Relaxed structures from a DFT study of an O vacancy in amorphous In-Ga-Zn oxide (In:Ga:Zn = 5:1:3)

They can include metastable forms and reference structures, such as a clean host or a free molecule. Learned potentials proposed many of the starting structures, and made any amorphous part.

A periodic cell (Ga8In40O95Zn24), relaxed in r2SCAN:
167
Lattice="12.8931 0 0 0 12.8931 0 0 0 12.8931" pbc="T T T"
O 4.242 10.314 0.022
Zn 9.256 1.823 0.321
O 7.303 10.625 0.318
O 5.677 7.863 0.399
O 11.892 8.323 0.562
In 6.207 1.592 0.825
O 4.206 2.499 0.797
In 1.532 4.63 0.816
O 12.513 3.07 0.971
In 8.379 4.585 1.003
O 3.488 5.638 1.008
In 3.691 7.711 1.219
O 8.231 0.653 1.428
O 1.216 0.774 1.444
O 8.697 8.182 1.381
O 10.093 5.788 1.479
Zn 0.393 7.372 1.459
Zn 0.979 11.716 1.471
O 6.398 5.262 1.607
Zn 6.981 8.955 1.553
In 10.817 9.742 1.697
Zn 4.494 11.196 1.695
O 5.555 12.766 1.814
O 9.659 3.04 1.873
Zn 2.844 1.711 2.003
Ga 12.62 1.647 2.183
In 4.551 4.135 2.192
In 7.533 11.681 2.195
O 0.145 5.572 2.289
In 11.325 4.281 2.437
O 1.915 8.059 2.422
O 2.437 3.6 2.474
O 12.539 10.778 2.535
O 2.679 11.201 2.502
O 11.227 0.55 2.631
Ga 9.489 7.062 2.649
O 5.954 10.106 2.669
O 6.077 2.635 2.822
O 9.37 10.722 2.846
O 4.476 7.673 3.218
In 9.163 1.366 3.288
In 6.17 6.538 3.324
O 10.696 8.13 3.486
In 1.334 9.836 3.529
O 12.552 2.85 3.631
Zn 5.596 0.79 3.695
O 3.641 1.238 3.723
O 8.152 6.343 3.681
Zn 1.206 4.139 3.832
O 7.37 0.058 3.943
O 5.128 4.939 4.218
In 11.62 12.065 4.238
O 10.771 5.248 4.257
In 2.525 7.235 4.333
In 2.918 12.253 4.33
In 5.127 9.515 4.505
Zn 9.528 9.495 4.499
O 8.73 2.947 4.629
In 6.716 3.441 4.7
In 12.106 6.738 4.675
O 0.485 8.388 4.721
O 1.124 5.747 4.889
O 3.038 9.266 4.922
O 0.996 11.479 4.916
O 9.779 0.202 4.998
O 4.736 11.513 5.044
O 7.652 10.013 5.145
O 11 10.41 5.354
Zn 10.165 3.884 5.518
Zn 8.575 6.067 5.529
Zn 12.87 2.359 5.583
O 1.695 3.174 5.572
O 6.012 7.834 5.607
In 3.564 2.281 5.675
In 8.058 11.982 5.655
O 5.684 1.934 5.787
O 12.266 0.54 5.87
O 2.902 0.369 6.217
O 6.995 4.955 6.236
O 8.956 7.859 6.215
O 3.197 6.775 6.299
In 12.519 9.401 6.33
In 5.108 5.961 6.371
Zn 2.047 4.973 6.536
Ga 7.389 8.783 6.498
O 11.815 7.392 6.741
In 10.357 1.027 6.848
O 11.412 2.992 6.753
O 3.917 4.064 6.796
Zn 2.977 8.686 6.846
O 9.632 5.157 6.942
In 0.982 12.542 6.89
In 4.359 11.87 7.14
O 6.552 12.168 7.146
O 9.245 11.926 7.505
O 8.601 2.069 7.639
O 4.393 9.772 7.62
In 6.498 1.356 7.725
O 1.239 8.727 7.733
O 12.575 11.019 7.683
In 9.984 7.201 7.934
In 8.033 4.3 8.01
Zn 11.792 4.287 8.131
O 0.844 5.119 8.091
O 7.38 9.335 8.24
O 1.102 1.263 8.326
O 2.361 11.7 8.309
Ga 4.586 4.034 8.522
O 5.11 5.808 8.503
In 0.136 7.071 8.521
O 4.63 0.586 8.556
In 10.693 10.938 8.643
O 6.248 3.25 8.785
O 10.995 0.721 8.927
In 7.565 11.367 8.909
O 10.73 8.88 9.021
O 11.263 5.877 9.132
O 8.309 6.35 9.092
Zn 2.766 0.694 9.159
In 1.083 10.272 9.236
Ga 12.619 1.438 9.433
Ga 4.49 9.715 9.424
O 7.292 0.492 9.618
O 3.317 3.251 9.573
Zn 7.223 7.899 9.585
In 9.125 1.458 9.743
O 12.492 3.263 9.836
In 1.548 4.306 9.943
O 8.695 3.589 9.986
Zn 4.41 6.398 10.203
O 5.26 8.202 10.242
O 5.679 11.026 10.176
O 2.462 6.208 10.301
O 0.351 8.207 10.35
O 2.861 9.865 10.31
O 12.197 10.863 10.343
O 9.342 11.545 10.302
Zn 5.346 0.178 10.404
In 9.64 5.462 10.591
In 6.783 3.514 10.965
O 3.134 0.719 11.083
O 7.81 8.882 11.204
In 11.431 8.984 11.206
O 12.78 0.871 11.264
O 5.146 4.801 11.352
Ga 1.48 7.228 11.448
O 5.669 1.746 11.53
O 10.275 7.282 11.533
In 11.157 12.303 11.492
O 10.21 1.357 11.645
In 3.735 2.719 11.637
In 11.939 2.876 11.888
O 1.734 3.502 11.915
In 5.915 9.583 11.898
Zn 8.707 10.55 11.887
Zn 1.586 0.284 12.048
O 10.724 4.51 12.091
O 7.905 5.717 12.108
Ga 2.625 10.111 12.118
Zn 8.567 7.566 12.429
O 1.331 11.314 12.521
O 0.495 6.135 12.555
O 2.339 8.34 12.61
O 10.556 10.59 12.602
Zn 5.925 5.987 12.699
O 7.63 2.949 12.824
Zn 11.384 6.278 12.835

A periodic cell (Ga8In40O95Zn24), relaxed in HSE06:
167
Lattice="12.8931 0 0 0 12.8931 0 0 0 12.8931" pbc="T T T"
Zn 9.237 1.81 0.323
O 7.299 10.635 0.323
O 5.66 7.873 0.41
O 11.894 8.33 0.575
In 6.2 1.598 0.832
O 4.208 2.493 0.793
In 1.547 4.632 0.81
O 12.482 3.041 0.946
In 8.392 4.572 0.989
O 3.491 5.631 1.028
In 3.687 7.686 1.232
O 8.684 8.17 1.391
O 8.226 0.661 1.452
O 1.215 0.774 1.457
O 10.092 5.779 1.484
Zn 0.394 7.362 1.466
Zn 6.98 8.97 1.546
Zn 1.01 11.714 1.488
O 6.413 5.242 1.601
In 10.846 9.764 1.687
Zn 4.508 11.19 1.693
O 5.566 12.771 1.81
O 9.66 3.04 1.865
Zn 2.845 1.712 2.019
Ga 12.609 1.64 2.171
In 4.551 4.125 2.183
In 7.535 11.688 2.198
O 0.157 5.538 2.256
In 11.329 4.274 2.427
O 1.917 8.059 2.429
O 2.446 3.602 2.466
O 12.555 10.782 2.543
O 2.696 11.189 2.527
Ga 9.487 7.059 2.648
O 11.227 0.551 2.66
O 5.958 10.108 2.69
O 6.062 2.636 2.825
O 9.373 10.716 2.8
O 4.486 7.655 3.221
In 9.161 1.371 3.297
In 6.164 6.505 3.294
O 10.691 8.118 3.492
In 1.331 9.838 3.542
O 12.556 2.846 3.61
Zn 5.604 0.796 3.682
O 3.639 1.22 3.738
O 8.134 6.387 3.692
Zn 1.202 4.14 3.818
O 7.376 0.048 3.948
O 5.135 4.93 4.206
O 10.802 5.235 4.244
In 2.507 7.235 4.333
In 11.635 12.084 4.255
In 2.933 12.241 4.348
In 5.101 9.488 4.495
Zn 9.548 9.523 4.465
O 8.708 2.96 4.607
In 6.699 3.434 4.707
In 12.091 6.741 4.691
O 0.469 8.39 4.718
O 1.112 5.754 4.874
O 3.023 9.245 4.919
O 1.013 11.493 4.914
O 9.778 0.223 5.014
O 4.721 11.469 5.071
O 7.715 10.032 5.16
O 11.026 10.419 5.331
Zn 10.144 3.901 5.512
Zn 8.511 6.093 5.547
Zn 12.855 2.366 5.564
O 1.692 3.172 5.56
O 5.999 7.874 5.64
In 3.552 2.271 5.68
In 8.069 11.996 5.663
O 5.673 1.943 5.798
O 12.272 0.54 5.881
O 2.91 0.362 6.228
O 6.961 4.95 6.241
O 3.197 6.768 6.278
O 8.934 7.851 6.259
In 12.512 9.392 6.327
In 5.099 5.972 6.365
Zn 2.036 4.968 6.53
Ga 7.394 8.814 6.502
O 11.403 3.001 6.743
O 11.81 7.393 6.74
O 3.905 4.054 6.79
Zn 2.973 8.678 6.85
In 10.363 1.036 6.857
O 9.588 5.158 6.929
In 0.982 12.534 6.889
In 4.368 11.861 7.144
O 6.566 12.187 7.144
O 9.264 11.924 7.51
O 8.593 2.077 7.636
O 4.368 9.781 7.642
In 6.496 1.36 7.723
O 1.224 8.716 7.736
O 12.566 11.004 7.672
In 9.979 7.18 7.931
In 8.014 4.308 8.011
Zn 11.826 4.269 8.143
O 0.856 5.136 8.114
O 7.382 9.367 8.243
O 1.095 1.236 8.333
O 2.345 11.687 8.299
Ga 4.582 4.034 8.508
O 5.091 5.806 8.482
In 0.112 7.073 8.527
O 4.638 0.564 8.559
In 10.687 10.896 8.628
O 6.241 3.248 8.778
O 10.982 0.772 8.93
In 7.578 11.385 8.9
O 10.74 8.855 9.012
O 11.25 5.864 9.115
O 8.31 6.359 9.101
Zn 2.765 0.657 9.156
In 1.081 10.264 9.221
Ga 12.622 1.442 9.438
Ga 4.49 9.724 9.439
O 7.313 0.499 9.611
O 3.329 3.277 9.59
Zn 7.24 7.932 9.586
In 9.119 1.497 9.727
O 12.527 3.262 9.857
O 8.666 3.606 9.985
In 1.57 4.324 9.964
Zn 4.424 6.398 10.194
O 5.263 8.216 10.249
O 5.693 11.023 10.178
O 2.474 6.214 10.321
O 2.85 9.876 10.308
O 12.197 10.85 10.326
O 9.346 11.508 10.287
Zn 5.373 0.171 10.397
O 0.351 8.192 10.352
In 9.63 5.473 10.588
In 6.763 3.504 10.964
O 3.094 0.723 11.082
O 7.807 8.875 11.231
In 11.444 8.983 11.203
O 12.748 0.859 11.26
O 5.187 4.833 11.345
In 11.129 12.294 11.444
O 5.657 1.742 11.529
Ga 1.496 7.241 11.455
O 10.296 7.286 11.527
O 10.185 1.349 11.634
In 3.722 2.684 11.636
In 11.897 2.861 11.879
O 1.768 3.523 11.926
In 5.919 9.584 11.902
Zn 8.712 10.538 11.897
Zn 1.552 0.272 12.049
O 10.726 4.514 12.062
O 7.936 5.723 12.125
Ga 2.641 10.116 12.117
Zn 8.598 7.567 12.442
O 1.345 11.305 12.538
O 0.514 6.152 12.564
O 2.375 8.345 12.61
O 10.571 10.593 12.586
Zn 5.965 6.001 12.701
O 7.613 2.945 12.82
Zn 11.394 6.27 12.826
O 4.261 10.364 12.883

A periodic cell (Ga8In40O95Zn24), relaxed in r2SCAN:
167
Lattice="12.8931 0 0 0 12.8931 0 0 0 12.8931" pbc="T T T"
Zn 11.612 6.433 0.045
O 7.686 3.068 0.157
O 4.143 9.978 0.182
O 7.268 10.77 0.204
Zn 9.282 1.864 0.407
O 5.868 7.862 0.384
O 12.046 8.413 0.385
In 1.375 4.703 0.675
In 6.273 1.609 0.897
O 12.343 3.081 0.897
O 4.334 2.619 0.973
O 3.256 5.845 0.963
O 9.004 8.415 0.987
In 3.826 7.868 1.165
O 8.278 0.604 1.44
Zn 0.618 7.785 1.381
O 9.66 5.59 1.508
In 10.836 9.737 1.646
Zn 1.004 11.79 1.562
O 6.174 5.325 1.677
O 12.693 5.857 1.678
Zn 7.153 8.844 1.693
Zn 4.517 11.197 1.683
O 1.222 0.807 1.848
O 5.516 12.821 1.849
In 7.989 4.208 1.928
Zn 2.854 1.812 2.007
O 9.69 2.881 2.108
Ga 12.553 1.715 2.219
In 4.302 4.415 2.154
In 7.523 11.66 2.151
O 2.264 3.685 2.331
In 11.234 4.354 2.381
Ga 9.374 7.174 2.364
O 2.066 8.116 2.496
O 12.6 10.702 2.538
O 2.73 11.243 2.548
O 6.005 10.176 2.588
O 11.274 0.493 2.734
O 9.326 10.675 2.813
O 6.556 2.669 2.924
O 4.667 7.829 3.11
O 7.843 7.741 3.249
O 10.723 8.071 3.247
In 9.259 1.154 3.38
O 12.504 2.975 3.621
In 6.202 6.483 3.561
Zn 5.695 0.848 3.734
O 3.763 1.408 3.735
In 1.495 9.831 3.664
Zn 1.231 4.116 3.849
O 7.789 5.064 3.917
O 7.41 12.875 3.987
O 4.463 5.28 4.148
O 10.834 5.323 4.212
In 2.89 7.034 4.241
Zn 9.36 9.341 4.349
In 11.669 11.935 4.286
In 2.897 12.438 4.284
In 5.204 9.57 4.447
In 12.135 6.867 4.523
O 1.145 5.844 4.615
O 0.408 8.518 4.758
In 7.11 3.266 4.909
O 3.145 9.103 4.939
O 1.019 11.543 4.909
O 9.116 2.589 5.003
O 4.607 11.511 5.055
O 9.804 12.848 5.115
O 7.407 9.939 5.178
O 10.845 10.261 5.282
Zn 10.381 4.006 5.508
Zn 8.491 5.959 5.471
Zn 0.042 2.367 5.568
O 1.735 3.253 5.565
O 5.942 7.647 5.632
In 3.646 2.348 5.692
In 8.022 11.854 5.722
O 12.265 0.59 5.832
O 5.767 1.906 5.807
O 8.879 7.739 6.116
O 2.859 0.475 6.202
O 6.858 4.802 6.39
O 3.108 6.688 6.383
In 12.358 9.369 6.366
In 5.034 5.889 6.51
Ga 7.303 8.635 6.481
Zn 2.02 4.996 6.559
In 10.302 1.238 6.71
O 11.762 7.316 6.689
O 11.533 3.053 6.779
Zn 2.912 8.632 6.829
O 3.923 4.011 6.926
O 9.538 5.087 6.912
In 0.946 12.578 6.912
O 6.428 12.106 7.148
In 4.226 11.825 7.156
O 12.478 11.034 7.641
O 9.037 11.653 7.611
O 8.539 1.958 7.731
O 1.158 8.699 7.686
O 4.316 9.701 7.685
In 6.458 1.279 7.793
In 9.948 7.118 7.869
In 8.02 4.223 8.099
Zn 11.902 4.225 8.23
O 0.888 5.089 8.175
O 7.25 9.169 8.217
O 2.298 11.596 8.188
O 1.079 1.27 8.383
O 4.569 0.589 8.546
In 0.101 7.024 8.456
Ga 4.626 3.984 8.645
O 5.167 5.751 8.624
In 10.649 10.963 8.683
O 10.973 0.774 8.805
O 6.258 3.169 8.926
In 7.378 11.207 8.887
O 10.651 8.854 8.994
Zn 2.839 1.188 9.125
O 11.243 5.835 9.094
O 8.358 6.284 9.085
In 1.051 10.227 9.173
Ga 12.569 1.44 9.493
Ga 4.429 9.628 9.482
O 3.285 3.215 9.631
Zn 7.22 7.79 9.614
O 7.19 0.325 9.655
In 9.09 1.193 9.784
O 12.514 3.249 9.954
O 8.752 3.461 10.038
In 1.518 4.36 10.161
O 5.587 10.958 10.228
O 2.577 6.229 10.273
Zn 4.491 6.346 10.329
O 0.336 8.18 10.252
O 5.26 8.169 10.337
O 12.21 10.791 10.33
O 2.791 9.829 10.371
O 9.454 11.764 10.366
Zn 5.284 0.202 10.457
In 9.693 5.376 10.623
O 3.312 0.751 11.063
In 6.933 3.621 11.138
In 11.413 8.937 11.136
O 7.892 8.968 11.083
O 12.84 0.683 11.182
Ga 1.459 7.187 11.329
O 5.145 4.74 11.474
In 11.243 12.293 11.546
O 5.792 1.786 11.633
O 10.402 7.125 11.584
Zn 1.69 0.131 11.696
O 10.214 1.371 11.694
In 3.894 2.79 11.748
O 7.826 5.735 11.795
In 11.4 3.334 11.858
O 0.403 5.763 11.902
In 5.985 9.562 11.943
Zn 8.735 10.637 11.881
O 1.942 3.431 12.019
Zn 8.57 7.515 12.247
Ga 2.532 10.013 12.177
O 10.581 10.615 12.59
O 1.413 11.366 12.609
Zn 6.102 5.992 12.73
O 2.078 8.259 12.683

A periodic cell (Ga8In40O95Zn24), relaxed in HSE06:
167
Lattice="12.8931 0 0 0 12.8931 0 0 0 12.8931" pbc="T T T"
Zn 11.642 6.432 0.009
O 7.678 3.069 0.179
O 4.153 9.978 0.18
O 7.272 10.738 0.226
Zn 9.274 1.855 0.418
O 5.86 7.861 0.387
O 12.055 8.416 0.379
In 1.386 4.713 0.658
In 6.269 1.622 0.909
O 12.298 3.067 0.873
O 4.338 2.634 0.98
O 3.247 5.868 0.958
O 9.025 8.404 0.99
In 3.825 7.881 1.165
Zn 0.627 7.769 1.371
O 8.275 0.603 1.459
O 9.637 5.574 1.55
O 12.697 5.838 1.643
In 10.845 9.736 1.638
Zn 1.018 11.794 1.575
O 6.173 5.302 1.681
Zn 7.162 8.861 1.686
Zn 4.522 11.198 1.69
O 1.211 0.825 1.791
O 5.526 12.83 1.842
Zn 2.849 1.823 2.029
In 7.99 4.194 1.959
O 9.688 2.877 2.122
In 4.283 4.441 2.129
Ga 12.544 1.716 2.196
In 7.522 11.667 2.157
O 2.261 3.703 2.313
In 11.232 4.352 2.368
Ga 9.367 7.175 2.372
O 2.066 8.133 2.491
O 12.601 10.707 2.538
O 6.006 10.19 2.61
O 2.736 11.249 2.573
O 11.274 0.503 2.764
O 9.321 10.67 2.775
O 6.579 2.653 2.945
O 4.665 7.837 3.102
O 7.819 7.727 3.225
O 10.711 8.07 3.257
In 9.255 1.157 3.394
In 6.188 6.48 3.534
O 12.523 2.976 3.59
Zn 5.712 0.863 3.727
O 3.755 1.382 3.747
In 1.487 9.832 3.667
Zn 1.232 4.133 3.84
O 7.758 5.064 3.938
O 7.421 12.864 3.995
O 4.448 5.3 4.111
O 10.893 5.305 4.203
In 2.893 7.04 4.23
Zn 9.373 9.382 4.328
In 11.681 11.957 4.299
In 2.916 12.413 4.314
In 5.198 9.556 4.445
In 12.133 6.874 4.534
O 1.149 5.869 4.591
O 0.382 8.535 4.75
In 7.105 3.265 4.923
O 3.135 9.09 4.929
O 1.026 11.55 4.906
O 9.101 2.598 4.999
O 4.594 11.469 5.094
O 9.803 12.871 5.146
O 7.443 9.948 5.184
O 10.86 10.287 5.267
Zn 0.032 2.377 5.535
O 1.74 3.257 5.549
Zn 10.358 4.026 5.503
Zn 8.41 5.961 5.521
O 5.941 7.659 5.633
In 3.637 2.336 5.691
In 8.031 11.861 5.735
O 12.277 0.594 5.839
O 5.76 1.916 5.814
O 2.863 0.472 6.212
O 8.856 7.721 6.16
O 6.833 4.794 6.405
O 3.118 6.685 6.366
In 12.348 9.376 6.36
In 5.031 5.9 6.509
Ga 7.303 8.651 6.483
Zn 2.032 4.992 6.557
In 10.312 1.267 6.716
O 11.75 7.332 6.689
O 11.533 3.068 6.759
Zn 2.905 8.633 6.824
O 3.925 4.004 6.909
O 9.503 5.073 6.915
In 0.941 12.572 6.914
O 6.429 12.121 7.142
In 4.218 11.816 7.174
O 12.455 11.024 7.642
O 9.023 11.597 7.624
O 8.532 1.948 7.731
O 1.141 8.693 7.68
O 4.3 9.704 7.706
In 6.454 1.277 7.795
In 9.944 7.098 7.873
In 8.008 4.213 8.112
Zn 11.931 4.212 8.233
O 0.898 5.108 8.18
O 7.219 9.18 8.217
O 2.278 11.562 8.153
O 1.084 1.237 8.399
In 0.082 7.026 8.449
O 4.571 0.57 8.554
Ga 4.629 3.978 8.624
O 5.157 5.742 8.609
In 10.631 10.919 8.687
O 10.963 0.82 8.799
O 6.251 3.159 8.912
In 7.351 11.211 8.87
O 10.64 8.831 9.007
Zn 2.849 1.207 9.139
O 11.239 5.824 9.075
O 8.362 6.276 9.095
In 1.045 10.217 9.159
Ga 12.572 1.435 9.495
Ga 4.428 9.624 9.497
O 3.292 3.228 9.628
Zn 7.236 7.806 9.611
O 7.199 0.318 9.651
In 9.088 1.189 9.779
O 12.545 3.242 9.958
O 8.725 3.454 10.039
In 1.534 4.372 10.163
O 0.34 8.164 10.24
O 5.593 10.949 10.238
O 2.591 6.225 10.275
Zn 4.503 6.338 10.319
O 5.257 8.17 10.348
O 12.213 10.767 10.323
O 2.783 9.842 10.367
O 9.473 11.763 10.366
Zn 5.288 0.212 10.463
In 9.696 5.369 10.622
O 3.303 0.777 11.076
In 11.431 8.927 11.133
O 7.892 8.962 11.097
O 12.827 0.658 11.171
In 6.941 3.621 11.161
Ga 1.479 7.195 11.316
O 5.167 4.737 11.476
In 11.237 12.281 11.522
O 5.796 1.794 11.646
O 10.418 7.122 11.567
Zn 1.684 0.15 11.728
O 10.205 1.372 11.691
In 3.907 2.799 11.751
In 11.383 3.329 11.836
O 7.843 5.732 11.798
O 0.431 5.77 11.888
In 5.992 9.55 11.946
Zn 8.744 10.624 11.892
O 1.968 3.455 12.015
Zn 8.597 7.511 12.248
Ga 2.543 10.018 12.174
O 10.595 10.616 12.584
O 1.446 11.374 12.624
Zn 6.132 5.991 12.744
O 2.09 8.265 12.67

A periodic cell (Ga8In40O95Zn24), relaxed in r2SCAN:
167
Lattice="12.8931 0 0 0 12.8931 0 0 0 12.8931" pbc="T T T"
O 7.669 3.087 0.128
Zn 11.52 6.424 0.115
O 4.127 9.986 0.181
O 7.261 10.738 0.224
Zn 9.258 1.874 0.38
O 5.842 7.877 0.368
O 12.028 8.405 0.518
In 1.346 4.696 0.704
In 6.257 1.622 0.892
O 12.339 3.112 0.906
O 9.007 8.476 0.941
O 4.32 2.627 0.962
O 3.217 5.864 1.005
In 3.815 7.882 1.186
O 8.265 0.613 1.425
O 9.711 5.636 1.447
Zn 0.632 7.727 1.444
Zn 1.005 11.792 1.585
O 6.163 5.346 1.664
Zn 7.126 8.866 1.674
In 10.84 9.804 1.728
Zn 4.494 11.204 1.69
O 1.212 0.821 1.816
O 12.679 5.865 1.786
O 5.497 12.834 1.845
In 7.971 4.228 1.897
Zn 2.852 1.808 2.001
O 9.669 2.906 2.072
In 4.298 4.42 2.149
Ga 12.55 1.73 2.217
In 7.491 11.674 2.156
O 2.257 3.673 2.334
Ga 9.382 7.231 2.287
In 11.207 4.354 2.409
O 2.067 8.148 2.54
O 5.978 10.187 2.592
O 12.595 10.735 2.587
O 2.719 11.242 2.567
O 11.278 0.508 2.733
O 9.283 10.677 2.84
O 6.528 2.696 2.906
O 4.679 7.834 3.122
O 7.838 7.723 3.185
O 10.715 8.077 3.243
In 9.259 1.158 3.356
O 12.473 2.995 3.636
In 6.207 6.479 3.589
Zn 5.688 0.881 3.742
O 3.748 1.429 3.739
In 1.475 9.846 3.737
Zn 1.238 4.096 3.859
O 7.794 5.062 3.88
O 7.395 12.891 3.975
O 4.457 5.281 4.143
O 10.74 5.351 4.243
In 2.917 7.035 4.244
In 11.688 11.952 4.322
In 2.922 12.452 4.292
Zn 9.377 9.345 4.381
In 12.191 6.851 4.463
In 5.201 9.578 4.462
O 1.174 5.843 4.59
O 0.339 8.574 4.821
In 7.104 3.281 4.9
O 1.045 11.617 4.904
O 9.093 2.583 4.952
O 3.144 9.106 4.963
Zn 8.895 6.048 5.099
O 4.621 11.52 5.073
O 9.8 12.853 5.069
O 7.378 9.954 5.168
O 10.833 10.292 5.308
Zn 10.378 3.923 5.533
Zn 0.017 2.364 5.605
O 1.704 3.251 5.582
O 5.954 7.641 5.64
In 3.635 2.361 5.707
In 8.017 11.86 5.699
O 5.753 1.884 5.787
O 12.244 0.589 5.866
O 8.944 7.793 5.949
O 2.884 0.48 6.228
O 6.722 4.697 6.392
O 3.1 6.69 6.389
Ga 7.345 8.617 6.44
In 5.018 5.886 6.517
In 12.189 9.261 6.487
Zn 1.993 5.009 6.576
O 11.833 7.064 6.594
In 10.277 1.136 6.75
O 11.498 3.015 6.828
O 9.453 5.111 6.791
Zn 2.872 8.627 6.842
O 3.866 4.014 6.95
In 0.967 12.587 6.918
In 4.261 11.838 7.17
O 6.467 12.109 7.176
O 12.527 11.071 7.637
O 9.116 11.835 7.568
O 8.536 2.025 7.692
In 9.953 7.045 7.705
O 1.134 8.684 7.724
O 4.287 9.718 7.687
In 6.468 1.298 7.778
In 7.958 4.306 8.039
Zn 11.916 4.215 8.237
O 0.874 5.1 8.209
O 7.378 9.213 8.167
O 2.325 11.682 8.282
O 1.063 1.305 8.379
O 10.908 8.851 8.369
In 0.032 7.04 8.485
O 4.598 0.595 8.567
Ga 4.613 3.97 8.646
O 5.155 5.742 8.636
In 10.66 10.935 8.615
O 10.949 0.775 8.877
O 6.252 3.173 8.941
In 7.485 11.257 8.918
O 8.356 6.348 9.012
Zn 2.815 1.065 9.134
O 11.194 5.82 9.068
In 1.045 10.245 9.159
Ga 12.568 1.448 9.51
Ga 4.41 9.671 9.483
O 3.291 3.186 9.643
Zn 7.197 7.836 9.559
O 7.247 0.38 9.66
In 9.071 1.38 9.739
O 12.505 3.256 9.982
O 8.731 3.561 9.997
In 1.539 4.325 10.138
O 5.606 10.982 10.216
O 2.555 6.203 10.331
Zn 4.47 6.364 10.324
O 0.306 8.171 10.31
O 5.247 8.191 10.297
O 12.147 10.738 10.316
O 9.389 11.521 10.309
O 2.771 9.83 10.38
Zn 5.314 0.21 10.453
In 9.672 5.463 10.581
O 3.279 0.724 11.084
In 6.903 3.644 11.115
O 7.854 8.956 11.065
O 12.813 0.636 11.171
Ga 1.427 7.154 11.373
In 11.564 9.012 11.405
O 5.135 4.763 11.481
O 10.425 7.233 11.545
In 11.145 12.312 11.45
O 10.157 1.373 11.65
O 5.777 1.787 11.628
Zn 1.657 0.099 11.724
In 3.866 2.766 11.743
O 7.833 5.77 11.774
In 11.386 3.402 11.869
In 5.961 9.575 11.926
Zn 8.753 10.54 11.937
O 1.926 3.454 12.023
O 0.33 5.787 12.004
Zn 8.564 7.54 12.221
Ga 2.511 9.999 12.188
O 10.614 10.671 12.647
O 1.362 11.326 12.624
Zn 6.095 6.015 12.718
O 2.047 8.254 12.712
